Relaxed structures from a DFT study of the aqueous oxidation of the Ge-Ge bond of GeHF2-GeH3 (a cluster model of germanium) by H2O2; 3 further explicit waters, multistep oxidation

They can include metastable forms and fragments. Learned potentials proposed many of the starting structures.

The reactants' complex (2 F, 2 Ge, 12 H and 5 O atoms, singlet), relaxed in B3LYP-D4 in a continuum of water:
21
pbc="F F F"
F 2.581 2.992 -0.16
Ge 1.39 1.71 -0.669
F 0.9 1.303 1.027
Ge 2.784 -0.045 -1.631
O -0.442 -1.301 -1.139
O -0.509 0.126 -1.307
O -2.751 0.759 -0.075
O 0.142 -1.256 1.513
O -2.473 -0.7 2.215
H 0.273 2.588 -1.239
H 2.802 -1.211 -0.636
H 4.188 0.552 -1.81
H 2.177 -0.459 -2.977
H -0.172 -1.398 -0.187
H -1.383 0.377 -0.87
H -3.539 0.467 -0.557
H -2.738 0.22 0.759
H 0.783 -1.844 1.942
H 0.55 -0.365 1.505
H -1.55 -1.009 2.063
H -3.011 -1.507 2.233

The products' complex (2 F, 2 Ge, 12 H and 5 O atoms, singlet), relaxed in B3LYP-D4 in a continuum of water:
21
pbc="F F F"
F -1.071 2.825 1.612
Ge -0.467 1.9 0.127
F -2.09 2.031 -0.604
Ge -0.663 0.094 2.782
O -0.254 0.37 1.014
O -0.011 0.934 -1.638
O 2.438 -0.125 -1.533
O 0.819 -1.84 -0.13
O -1.163 -1.456 -2.007
H 0.636 2.889 -0.212
H 0.22 1.018 3.632
H -0.299 -1.387 2.962
H -2.163 0.353 2.974
H -0.543 0.103 -1.812
H 0.944 0.631 -1.664
H 2.765 -0.472 -2.378
H 2.068 -0.903 -1.055
H 0.449 -1.055 0.352
H 0.99 -2.515 0.543
H -2.051 -1.552 -1.629
H -0.554 -1.844 -1.337

An intermediate (2 F, 2 Ge, 12 H and 5 O atoms, singlet), relaxed in B3LYP-D4 in a continuum of water:
21
pbc="F F F"
F -2.523 1.464 -0.882
Ge -1.529 -0.18 -1.255
F -0.65 -1.907 -1.26
Ge 0.436 1.068 -1.967
O -2.394 0.418 1.412
O -1.676 -0.556 0.613
O 0.58 -0.762 1.786
O 1.629 -2.285 0.023
O 1.729 1.553 1.76
H -2.71 -0.739 -2.057
H 1.684 0.171 -1.944
H 0.197 1.601 -3.391
H 0.625 2.26 -1.01
H -2.624 1.101 0.732
H 0.819 -2.25 -0.547
H -0.344 -0.662 1.34
H 1.029 0.154 1.778
H 1.1 -1.385 1.153
H 1.717 -3.21 0.3
H 1.494 2.021 0.941
H 1.411 2.126 2.476

An intermediate (2 F, 2 Ge, 12 H and 5 O atoms, singlet), relaxed in B3LYP-D4 in a continuum of water:
21
pbc="F F F"
F -0.414 -3.611 1.675
Ge 0.249 -1.939 1.354
F -1.183 -1.426 0.371
Ge 2.193 -2.357 -0.061
O 1.013 0.418 0.989
O 0.393 1.458 1.767
O 0.835 1.337 -1.476
O -2.112 1.132 0.873
O -1.767 2.286 -1.654
H 0.08 -1.322 2.743
H 3.446 -1.99 0.746
H 2.184 -3.848 -0.427
H 2.059 -1.476 -1.31
H 0.964 0.761 0.041
H -0.572 1.383 1.504
H -0.087 1.658 -1.614
H 0.945 0.597 -2.093
H -2.08 1.57 -0.007
H -1.977 0.185 0.673
H -1.842 3.251 -1.73
H -2.327 1.933 -2.365
